Relaxed point defects in RbLuO2 (R-3m)

Each is one defect in a periodic cell, named by the atoms that it adds and removes. Nearby atoms may have rearranged, and its site needn't be the most stable one. Unless it was free, the lattice is the bulk crystal's, which may come from another functional.

Rb in place of one O atom (Lu12O23Rb13, charge +3), loosely relaxed in r2SCAN:
48
Lattice="-6.8006 1.9632 -6.4877 -1.7001 -6.871 -6.4877 -8.5007 0.9816 6.4877" pbc="T T T"
O -10.118 -3.973 -10.783
Lu -8.483 -2.649 -10.044
O -10.088 -2.009 -8.651
O -5.21 -4.974 -8.632
O -6.915 -2.025 -8.636
Rb -8.527 -4.919 -8.293
Rb -8.493 -1.021 -6.555
Rb -13.604 -3.911 -6.541
Rb -6.817 1.954 -6.476
Rb -10.384 -3.815 -6.176
Rb -6.631 -3.828 -6.172
O -10.369 -0.095 -4.477
O -6.786 -5.895 -4.32
O -15.374 -2.988 -4.324
O -11.948 -2.963 -4.284
O -8.499 -2.928 -4.319
O -5.064 -2.923 -4.289
O -13.641 -0.03 -4.285
O -6.799 0.096 -4.294
Lu -8.784 0.818 -3.569
Lu -4.835 0.849 -3.551
Lu -11.843 -4.924 -3.183
Lu -8.457 -4.882 -3.189
Lu -5.057 -4.93 -3.192
Lu -13.643 -1.987 -3.201
Lu -10.254 -2.003 -3.185
Lu -3.389 -1.957 -3.217
Lu -6.798 -1.914 -3.191
Lu -11.964 0.959 -3.184
O -8.506 -0.869 -2.169
O -5.083 -0.863 -2.161
O -10.106 1.904 -2.169
O -10.199 -3.921 -2.079
O -6.759 -3.902 -2.097
O -11.933 -0.998 -2.087
O -1.702 -0.982 -2.094
O -13.597 1.964 -2.079
Rb -8.489 -2.954 -0.054
Rb -10.154 0.028 -0.057
Rb -3.431 0.026 -0.067
Rb -5.11 -2.95 -0.03
Rb -11.913 -2.943 -0.043
Rb -13.607 -0.011 -0.043
Rb -6.796 -0.213 0.31
O -10.188 -1.811 2.009
O -11.764 0.918 2.011
O -8.46 1.006 2.171
Lu -8.487 -0.922 3.304

Rb in place of one O atom (Lu12O23Rb13, charge +2, atomic moments summing to 0.9 μB), loosely relaxed in r2SCAN:
48
Lattice="-6.8006 1.9632 -6.4877 -1.7001 -6.871 -6.4877 -8.5007 0.9816 6.4877" pbc="T T T"
O -10.133 -3.965 -10.808
Lu -8.485 -2.668 -10.043
O -10.081 -2.006 -8.652
O -5.213 -4.978 -8.637
O -6.919 -2.024 -8.637
Rb -8.506 -4.908 -8.257
Rb -13.616 -3.904 -6.55
Rb -8.499 -1.06 -6.541
Rb -10.423 -3.832 -6.21
Rb -6.59 -3.814 -6.202
O -10.345 -0.085 -4.466
O -6.732 -5.926 -4.3
O -15.358 -2.974 -4.341
O -11.955 -2.955 -4.266
O -8.499 -2.867 -4.292
O -5.054 -2.917 -4.265
O -13.638 -0.039 -4.269
O -6.801 0.072 -4.327
Lu -8.756 0.833 -3.55
Lu -4.86 0.863 -3.554
Lu -8.457 -4.881 -3.299
Lu -11.847 -4.922 -3.176
Lu -5.06 -4.93 -3.183
Lu -13.642 -1.985 -3.186
Lu -10.25 -2.004 -3.185
Lu -3.389 -1.956 -3.21
Lu -6.799 -1.918 -3.184
Lu -11.961 0.96 -3.185
O -8.499 -0.856 -2.152
O -5.078 -0.852 -2.164
O -10.098 1.902 -2.155
O -10.189 -3.928 -2.097
O -6.778 -3.914 -2.112
O -11.921 -0.992 -2.071
O -1.71 -0.986 -2.069
O -13.597 1.975 -2.099
Rb -8.488 -2.961 -0.063
Rb -3.458 0.036 -0.056
Rb -11.903 -2.944 -0.033
Rb -5.099 -2.942 -0.013
Rb -13.604 -0.005 -0.033
Rb -10.153 0.03 -0.048
Rb -0.02 -0.013 -0.013
Rb -6.823 -0.228 0.279
O -10.191 -1.819 2.015
O -11.776 0.922 2.018
O -8.519 0.972 2.184
Lu -8.488 -0.926 3.31

Rb in place of one Lu atom (Lu11O24Rb13, charge -1, atomic moments summing to 0.9 μB), loosely relaxed in r2SCAN:
48
Lattice="-6.8006 1.9632 -6.4877 -1.7001 -6.871 -6.4877 -8.5007 0.9816 6.4877" pbc="T T T"
O -10.158 -3.944 -10.848
Lu -8.486 -2.966 -9.735
O -8.503 -4.911 -8.574
O -5.14 -4.892 -8.62
O -10.139 -1.961 -8.602
O -6.805 -2.009 -8.62
Rb -13.604 -3.927 -6.517
Rb -10.194 -3.929 -6.464
Rb -6.835 -3.948 -6.466
Rb -8.459 -0.904 -6.536
Rb -3.487 -3.923 -6.446
Rb -5.138 -1.061 -6.446
Rb -11.793 -0.922 -6.447
O -6.494 -6.046 -4.489
O -8.481 -2.605 -4.488
O -15.295 -2.944 -4.408
O -11.903 -2.948 -4.415
O -5.105 -2.949 -4.356
O -6.792 0.043 -4.361
O -10.176 0.011 -4.339
Lu -11.936 -4.912 -3.277
Lu -13.605 -1.968 -3.266
Rb -8.498 -4.909 -3.247
Lu -5.063 -4.907 -3.217
Lu -3.398 -1.966 -3.247
Lu -10.207 -1.95 -3.248
Lu -6.78 -1.933 -3.217
Lu -11.889 0.964 -3.247
Lu -8.493 0.983 -3.227
Lu -5.109 1 -3.247
O -11.92 -0.996 -2.157
O -8.495 -0.981 -2.078
O -1.693 -0.98 -2.137
O -5.064 -0.934 -2.114
O -10.196 1.964 -2.078
O -10.502 -3.772 -2.007
O -6.504 -3.757 -1.979
O -13.616 1.621 -2.007
Rb -10.162 -5.869 -0.029
Rb -8.5 -2.952 -0.029
Rb -10.305 -0.063 -0.048
Rb -6.798 0.004 0.023
Rb -3.308 -0.005 -0.048
O -8.795 0.809 1.973
O -10.233 -2.014 2.108
O -6.802 -1.967 2.072
O -11.959 0.975 2.108
Lu -8.518 -1.015 3.212

Lu in place of one O atom (Lu13O23Rb12, charge +1, atomic moments summing to 1.6 μB), loosely relaxed in r2SCAN:
48
Lattice="-6.8006 1.9632 -6.4877 -1.7001 -6.871 -6.4877 -8.5007 0.9816 6.4877" pbc="T T T"
Lu -8.774 -2.827 -10.031
O -5.089 -4.975 -8.763
O -6.871 -1.828 -8.697
Lu -6.854 -3.823 -8.299
Rb -3.54 -3.93 -6.571
Rb -13.651 -3.96 -6.47
Rb -10.232 -3.944 -6.47
Rb -5.163 -1.075 -6.53
Rb -8.54 -1.049 -6.522
Rb -6.897 1.895 -6.496
Rb -6.893 -4.097 -5.704
O -3.544 -5.932 -4.397
O -11.846 -2.942 -4.439
O -6.873 -0.066 -4.366
O -5.128 -2.96 -4.263
O -10.237 -0.025 -4.337
O -6.852 -5.974 -4.15
O -8.548 -2.961 -4.199
O -15.358 -2.935 -4.174
Lu -13.398 -1.89 -3.47
Lu -5.095 0.736 -3.449
Lu -11.892 -4.941 -3.293
Lu -3.416 -1.973 -3.264
Lu -8.597 0.92 -3.284
Lu -10.187 -1.983 -3.195
Lu -11.917 0.966 -3.172
Lu -8.573 -4.952 -3.089
Lu -5.155 -4.942 -3.104
Lu -6.836 -1.992 -3.134
O -3.438 -3.907 -2.177
O -5.088 -1.027 -2.159
O -1.713 -0.975 -2.161
O -10.28 -3.953 -2.066
O -11.923 -1.023 -2.135
O -8.528 -0.971 -2.079
O -13.667 1.909 -2.056
O -10.201 1.921 -2.066
O -6.832 -3.945 -2.011
Rb -3.481 0.01 -0.064
Rb -8.549 -2.968 0.008
Rb -5.049 -2.917 -0.03
Rb -10.223 -0.012 -0.023
Rb -6.844 -0.04 0.027
O -10.238 -1.898 2.013
O -11.881 0.919 2.02
O -6.779 -1.948 2.075
O -8.466 1.011 2.126
Lu -8.522 -0.94 3.187

Lu in place of one O atom (Lu13O23Rb12, charge +3), relaxed in r2SCAN:
48
Lattice="-6.8006 1.9632 -6.4877 -1.7001 -6.871 -6.4877 -8.5007 0.9816 6.4877" pbc="T T T"
O -10.094 -3.989 -10.594
Lu -8.176 -2.744 -10.047
O -6.775 -1.964 -8.662
O -5.126 -4.938 -8.562
O -10.102 -1.939 -8.609
Lu -10.125 -3.96 -8.495
Rb -8.427 -1.059 -6.571
Rb -13.542 -3.952 -6.468
Rb -6.782 -3.908 -6.536
Rb -11.879 -1.02 -6.484
Rb -10.187 -3.895 -5.805
O -6.856 -5.924 -4.401
O -15.194 -2.972 -4.425
O -5.074 -2.921 -4.407
O -10.257 -0.134 -4.431
O -6.738 -0.067 -4.411
O -13.582 -0.028 -4.333
O -11.886 -2.981 -4.226
O -8.459 -2.965 -4.231
Lu -5.348 -4.799 -3.504
Lu -8.534 0.615 -3.55
Lu -3.359 -1.927 -3.255
Lu -5.01 0.941 -3.279
Lu -13.523 -1.98 -3.198
Lu -6.748 -1.97 -3.216
Lu -11.933 0.92 -3.245
Lu -11.91 -4.946 -3.107
Lu -8.513 -4.935 -3.117
Lu -10.212 -2.028 -3.1
O -6.72 -3.964 -2.137
O -11.87 -0.984 -2.069
O -8.467 -0.987 -2.147
O -5.049 -0.983 -2.136
O -1.689 -1.03 -2.081
O -13.546 1.938 -2.081
O -10.178 1.893 -2.135
O -10.182 -3.958 -2.009
Rb -8.383 -2.921 -0.054
Rb -11.883 -2.961 0.006
Rb -13.546 -0.011 -0.006
Rb -10.144 0.024 0.014
Rb -6.777 -0.046 0.038
Rb -3.402 -0.045 -0.032
Rb -15.267 2.906 0.012
O -10.132 -1.867 2.024
O -11.86 0.994 2.154
O -8.481 0.992 2.24
Lu -8.433 -0.933 3.277

Lu in place of one O atom (Lu13O23Rb12, charge +5), loosely relaxed in r2SCAN:
48
Lattice="-6.8006 1.9632 -6.4877 -1.7001 -6.871 -6.4877 -8.5007 0.9816 6.4877" pbc="T T T"
Rb -8.501 -4.9 -12.965
O -9.952 -4.089 -10.476
O -7.081 -4.087 -10.458
Lu -8.441 -2.386 -9.887
Lu -8.553 -4.972 -9.28
O -5.092 -4.984 -8.599
O -10.093 -1.955 -8.623
O -6.856 -1.923 -8.592
Rb -13.593 -3.922 -6.523
Rb -3.415 -3.931 -6.484
Rb -8.488 -0.971 -6.494
Rb -5.112 -0.989 -6.491
Rb -10.252 -3.878 -6.33
Rb -6.759 -3.902 -6.321
O -10.51 -0.172 -4.483
O -6.748 -5.892 -4.308
O -11.969 -3.003 -4.318
O -8.48 -2.893 -4.31
O -5.103 -2.942 -4.293
O -6.814 0.286 -4.031
Lu -9.065 0.667 -3.451
Lu -4.566 0.76 -3.434
Lu -11.743 -4.938 -3.201
Lu -8.431 -4.863 -3.203
Lu -5.111 -4.905 -3.162
Lu -10.301 -2.097 -3.203
Lu -13.595 -1.963 -3.16
Lu -6.81 -1.963 -3.166
Lu -3.4 -1.966 -3.2
Lu -12.069 0.964 -3.199
O -8.566 -0.925 -2.161
O -5.044 -0.867 -2.152
O -10.208 1.882 -2.158
O -10.168 -3.944 -2.063
O -6.742 -3.888 -2.092
O -11.966 -1.02 -2.087
O -1.701 -0.978 -2.092
O -13.606 2.005 -2.063
Rb -10.151 0.021 -0.059
Rb -5.156 -2.973 -0.019
Rb -8.496 -2.939 -0.032
Rb -3.392 0.009 -0.013
Rb -6.783 -0.072 0.164
O -10.179 -1.719 2.006
O -11.656 0.871 1.993
O -8.396 1.039 2.149
O -6.891 -1.996 2.176
Lu -8.454 -0.833 3.293

Lu in place of one O atom (Lu13O23Rb12, charge -1), loosely relaxed in r2SCAN:
48
Lattice="-6.8006 1.9632 -6.4877 -1.7001 -6.871 -6.4877 -8.5007 0.9816 6.4877" pbc="T T T"
Lu -8.484 -2.933 -9.774
O -5.054 -4.877 -8.626
O -10.182 -1.953 -8.643
O -6.754 -1.935 -8.628
Rb -8.464 -1.148 -6.681
Rb -13.567 -3.891 -6.45
Rb -6.656 -3.837 -6.429
Rb -10.262 -3.759 -6.214
O -3.443 -5.688 -4.542
O -10.302 -0.06 -4.469
O -6.652 -0.134 -4.54
Lu -8.461 1.004 -4.469
O -6.743 -5.889 -4.307
O -15.263 -2.922 -4.345
O -11.871 -2.899 -4.305
O -8.471 -2.898 -4.308
O -5.06 -2.921 -4.348
O -13.547 0.003 -4.304
Lu -5.083 0.993 -3.282
Lu -11.874 -4.884 -3.222
Lu -8.453 -4.88 -3.235
Lu -5.069 -4.868 -3.248
Lu -6.751 -1.956 -3.247
Lu -13.573 -1.946 -3.222
Lu -10.164 -1.92 -3.188
Lu -3.375 -1.948 -3.244
Lu -11.845 0.991 -3.188
O -5.083 -0.969 -2.155
O -10.17 -3.883 -2.125
O -6.761 -3.903 -2.106
O -1.669 -0.963 -2.128
O -11.84 -0.946 -2.088
O -13.547 1.97 -2.127
O -8.415 -1.026 -1.991
O -10.196 2.063 -1.985
Lu -8.292 1.104 -1.803
Rb -10.018 -5.784 -0.153
Rb -3.529 0.12 -0.189
Rb -11.866 -2.906 -0.02
Rb -8.456 -2.93 0.036
Rb -5.079 -2.935 -0.029
Rb -13.551 0.014 -0.018
Rb -10.305 -0.058 0.176
Rb -6.685 -0.146 0.271
O -10.152 -1.95 2.131
O -11.868 1.018 2.133
O -8.471 1 2.158
Lu -8.468 -0.968 3.266

Lu in place of one O atom (Lu13O23Rb12, charge -3), loosely relaxed in r2SCAN:
48
Lattice="-6.8006 1.9632 -6.4877 -1.7001 -6.871 -6.4877 -8.5007 0.9816 6.4877" pbc="T T T"
Lu -8.491 -2.919 -9.705
O -4.975 -4.911 -8.574
O -6.737 -1.849 -8.572
Lu -8.511 -4.913 -7.954
Rb -13.65 -3.929 -6.491
Rb -8.523 -1.044 -6.53
Rb -6.839 1.939 -6.426
Rb -10.426 -3.791 -6.306
Rb -6.556 -3.776 -6.33
O -3.489 -5.863 -4.475
O -15.225 -2.903 -4.466
O -6.817 -0.089 -4.472
O -5.062 -2.925 -4.357
O -10.274 -0.042 -4.426
O -6.805 -5.902 -4.348
O -11.952 -2.929 -4.322
O -8.515 -2.942 -4.349
O -13.612 -0.051 -4.323
Lu -8.482 -4.897 -3.279
Lu -3.393 -1.96 -3.274
Lu -8.555 0.953 -3.313
Lu -11.898 -4.913 -3.232
Lu -5.062 -4.925 -3.234
Lu -13.654 -1.994 -3.191
Lu -10.219 -1.97 -3.239
Lu -6.798 -1.921 -3.234
Lu -11.917 0.969 -3.239
Lu -5.069 0.974 -3.227
O -3.455 -3.826 -2.155
O -5.04 -1.076 -2.158
O -10.188 -3.936 -2.114
O -6.803 -3.927 -2.114
O -8.561 -1.072 -2.137
O -11.888 -0.974 -2.087
O -1.691 -0.975 -2.116
O -13.603 1.98 -2.115
O -10.309 1.96 -2.137
Rb -10.107 0.054 -0.065
Rb -8.532 -2.987 -0.001
Rb -5.139 -2.962 -0.027
Rb -11.827 -2.922 0.01
Rb -3.469 0.02 -0.045
Rb -13.539 0.053 0.008
Rb -6.805 -0.26 0.185
O -10.154 -1.931 2.072
O -11.847 1.006 2.069
O -8.491 0.989 2.143
Lu -8.504 -0.977 3.257

Lu in place of one O atom (Lu13O23Rb12, charge +2, atomic moments summing to 0.9 μB), loosely relaxed in r2SCAN:
48
Lattice="-6.8006 1.9632 -6.4877 -1.7001 -6.871 -6.4877 -8.5007 0.9816 6.4877" pbc="T T T"
O -10.19 -3.928 -10.651
Lu -8.267 -2.787 -10.022
O -6.784 -1.999 -8.653
O -5.125 -4.94 -8.561
Lu -10.267 -3.887 -8.316
Rb -13.504 -3.943 -6.487
Rb -6.78 -3.918 -6.547
Rb -11.849 -1.065 -6.508
Rb -8.438 -1.074 -6.547
Rb -6.775 1.932 -6.47
Rb -10.017 -4.001 -5.707
O -6.884 -5.907 -4.414
O -15.225 -2.986 -4.419
O -5.083 -2.899 -4.417
O -13.604 -0.052 -4.35
O -10.234 -0.133 -4.443
O -6.736 -0.03 -4.4
O -11.877 -2.987 -4.228
O -8.424 -2.931 -4.181
Lu -5.319 -4.81 -3.534
Lu -8.538 0.71 -3.52
Lu -3.351 -1.924 -3.274
Lu -11.941 0.908 -3.282
Lu -5.002 0.941 -3.299
Lu -13.542 -1.992 -3.219
Lu -6.747 -1.95 -3.2
Lu -11.9 -4.943 -3.108
Lu -8.489 -4.944 -3.084
Lu -10.2 -2.003 -3.116
O -10.205 1.817 -2.25
O -3.223 -3.849 -2.206
O -6.727 -3.95 -2.142
O -11.883 -0.984 -2.086
O -8.467 -0.958 -2.136
O -5.032 -0.97 -2.138
O -1.692 -1.031 -2.068
O -13.538 1.92 -2.079
O -10.177 -3.951 -2.012
Rb -11.879 -2.942 -0.004
Rb -8.386 -2.931 -0.039
Rb -6.768 -0.065 0.02
Rb -3.403 -0.057 -0.031
Rb -13.546 -0.002 -0.011
Rb -10.129 0.05 0.002
O -10.124 -1.881 2.014
O -11.848 1.008 2.135
O -8.491 0.938 2.301
Lu -8.447 -0.977 3.294

Lu in place of one O atom (Lu13O23Rb12, charge +4, atomic moments summing to 0.5 μB), relaxed in r2SCAN:
48
Lattice="-6.8006 1.9632 -6.4877 -1.7001 -6.871 -6.4877 -8.5007 0.9816 6.4877" pbc="T T T"
O -9.944 -4.073 -10.565
Lu -8.185 -2.668 -10.139
O -6.844 -1.989 -8.666
O -5.153 -4.939 -8.564
O -10.118 -2.071 -8.629
Lu -9.934 -4.079 -8.49
Rb -8.453 -1.056 -6.59
Rb -13.549 -3.946 -6.473
Rb -6.775 -3.897 -6.472
Rb -3.399 -3.944 -6.489
Rb -11.901 -1.022 -6.493
Rb -10.242 -3.854 -5.808
O -10.312 -0.163 -4.462
O -6.815 -5.919 -4.368
O -15.207 -2.97 -4.42
O -5.067 -2.949 -4.376
O -6.745 -0.054 -4.402
O -13.596 -0.014 -4.316
O -11.903 -2.983 -4.203
O -8.476 -2.943 -4.228
Lu -8.609 0.579 -3.637
Lu -5.306 -4.815 -3.412
Lu -3.369 -1.927 -3.251
Lu -4.974 0.921 -3.329
Lu -13.545 -1.981 -3.187
Lu -6.752 -1.961 -3.214
Lu -11.953 0.921 -3.242
Lu -11.906 -4.944 -3.093
Lu -8.502 -4.919 -3.125
Lu -10.234 -2.038 -3.078
O -8.475 -0.918 -2.153
O -10.065 1.952 -2.152
O -6.726 -3.95 -2.128
O -11.883 -0.973 -2.062
O -5.051 -0.972 -2.14
O -1.702 -1.039 -2.08
O -13.541 1.946 -2.081
O -10.185 -3.959 -2.006
Rb -8.386 -2.903 -0.077
Rb -13.565 -0.02 -0.006
Rb -3.409 -0.029 -0.04
Rb -10.161 0.052 0.005
Rb -15.258 2.903 0.003
Rb -6.776 -0.049 0.085
O -10.137 -1.811 1.992
O -11.858 0.973 2.151
O -8.481 1.008 2.239
Lu -8.434 -0.904 3.291

Lu in place of one O atom (Lu13O23Rb12, charge -2, atomic moments summing to 2.3 μB), loosely relaxed in r2SCAN:
48
Lattice="-6.8006 1.9632 -6.4877 -1.7001 -6.871 -6.4877 -8.5007 0.9816 6.4877" pbc="T T T"
Lu -8.501 -2.921 -9.707
O -4.991 -4.921 -8.639
O -6.82 -1.947 -8.535
Rb -13.572 -3.9 -6.494
Rb -8.572 -1.059 -6.534
Rb -11.913 -1.037 -6.516
Rb -10.307 -3.887 -6.421
Rb -6.687 -3.841 -6.437
O -3.452 -5.69 -4.497
O -6.808 -0.016 -4.547
O -15.252 -2.851 -4.402
O -8.533 -2.943 -4.356
O -10.432 -0.06 -4.443
O -11.9 -2.925 -4.331
O -5.07 -2.888 -4.35
O -6.767 -5.866 -4.23
O -13.637 -0.087 -4.106
Lu -8.628 1.086 -3.877
Lu -4.969 1.063 -3.441
Lu -6.816 -1.945 -3.342
Lu -11.85 -4.894 -3.238
Lu -8.482 -4.876 -3.217
Lu -5.085 -4.86 -3.232
Lu -10.21 -1.935 -3.236
Lu -3.395 -1.928 -3.249
Lu -13.589 -1.975 -3.144
Lu -11.877 0.976 -3.085
O -8.467 -0.887 -2.256
O -5.27 -0.84 -2.168
O -10.15 1.974 -2.201
O -10.174 -3.876 -2.093
O -6.793 -3.848 -2.103
O -3.426 -3.844 -2.121
O -1.739 -0.955 -2.066
O -11.85 -0.983 -2.027
O -13.593 1.996 -2.037
Lu -7.064 0.798 -1.619
Rb -3.539 0.11 -0.128
Rb -10.2 -5.816 -0.049
Rb -11.866 -2.863 0.014
Rb -8.497 -2.882 0.013
Rb -13.563 0.031 0.021
Rb -10.094 0.04 0.001
Rb -6.588 -0.362 0.679
O -11.789 0.976 2.055
O -10.192 -1.902 2.153
O -8.46 0.947 2.237
Lu -8.529 -0.99 3.374

Lu in place of one Rb atom (Lu13O24Rb11, charge +2), loosely relaxed in r2SCAN:
48
Lattice="-6.8006 1.9632 -6.4877 -1.7001 -6.871 -6.4877 -8.5007 0.9816 6.4877" pbc="T T T"
Lu -8.497 -2.956 -9.829
O -8.495 -4.904 -8.712
O -5.133 -4.893 -8.665
O -10.206 -1.993 -8.667
O -6.805 -1.998 -8.664
Rb -10.185 -3.952 -6.533
Rb -13.499 -3.919 -6.483
Rb -6.816 -3.934 -6.549
Rb -3.435 -3.869 -6.482
Rb -8.543 -1.077 -6.497
Rb -5.069 -1.039 -6.482
O -3.365 -5.908 -4.544
O -15.326 -2.959 -4.544
O -6.801 0.041 -4.545
O -5.086 -2.936 -4.379
O -10.255 -0.029 -4.374
O -6.861 -5.922 -4.321
O -11.843 -2.978 -4.312
O -8.56 -2.98 -4.321
Lu -11.933 -4.895 -3.26
Lu -8.472 -4.891 -3.277
Lu -5.099 -4.925 -3.275
Lu -13.61 -1.967 -3.269
Lu -6.815 -1.952 -3.276
Lu -3.477 -2.009 -3.265
Lu -10.198 -1.896 -3.255
Lu -11.844 0.953 -3.252
Lu -8.459 1.006 -3.347
Lu -5.109 0.99 -3.342
O -6.782 -3.915 -2.168
O -8.486 -0.953 -2.188
O -5.127 -0.971 -2.18
O -10.168 1.961 -2.188
O -11.903 -0.983 -2.141
O -10.191 -4.191 -1.792
O -1.459 -0.843 -1.776
O -13.827 2.105 -1.791
Rb -5.113 -2.952 -0.038
Rb -8.443 -2.86 0.006
Rb -10.177 0.013 -0.019
Rb -6.814 0.027 -0.046
Rb -3.503 0.013 -0.009
O -10.199 -1.882 2.16
O -6.8 -1.894 2.175
O -11.829 0.942 2.161
O -8.504 0.979 2.184
Lu -8.506 -1.016 3.227
Lu -8.494 0.987 5.937

Lu in place of one Rb atom (Lu13O24Rb11, charge +1, atomic moments summing to 0.6 μB), loosely relaxed in r2SCAN:
48
Lattice="-6.8006 1.9632 -6.4877 -1.7001 -6.871 -6.4877 -8.5007 0.9816 6.4877" pbc="T T T"
Lu -8.501 -2.975 -9.787
O -8.494 -4.905 -8.63
O -5.07 -4.926 -8.632
O -10.192 -1.943 -8.598
O -6.801 -1.926 -8.631
Rb -13.614 -3.908 -6.46
Rb -10.197 -3.918 -6.538
Rb -6.781 -3.914 -6.532
Rb -11.907 -0.985 -6.483
Rb -8.49 -0.985 -6.451
Rb -3.41 -3.938 -6.428
Rb -5.116 -0.985 -6.427
O -6.806 -5.916 -4.364
O -11.868 -2.928 -4.355
O -8.528 -2.936 -4.364
O -3.457 -5.858 -4.315
O -15.233 -2.905 -4.312
O -5.097 -2.942 -4.336
O -6.803 -0.065 -4.317
O -10.233 -0.018 -4.346
Lu -11.971 -4.872 -3.399
Lu -8.44 -4.873 -3.407
Lu -8.463 1.003 -3.305
Lu -5.127 0.997 -3.303
Lu -5.094 -4.915 -3.201
Lu -13.597 -1.96 -3.196
Lu -6.805 -1.954 -3.202
Lu -3.455 -1.994 -3.242
Lu -10.195 -1.911 -3.235
Lu -11.857 0.963 -3.236
O -6.844 -3.951 -2.133
O -11.881 -0.969 -2.098
O -8.519 -0.988 -2.111
O -5.08 -0.983 -2.112
O -10.217 1.95 -2.112
O -10.204 -4.096 -2.039
O -1.552 -0.895 -2.041
Rb -8.492 -2.965 0.025
Rb -10.204 -0.002 -0.034
Rb -6.791 0 -0.05
Rb -3.398 0.012 0.038
O -10.224 -1.938 2.117
O -6.772 -1.942 2.131
O -11.891 0.949 2.117
O -8.5 0.983 2.077
Lu -8.505 -1.059 3.09
O -6.947 0.081 4.45
Lu -8.502 0.98 5.511
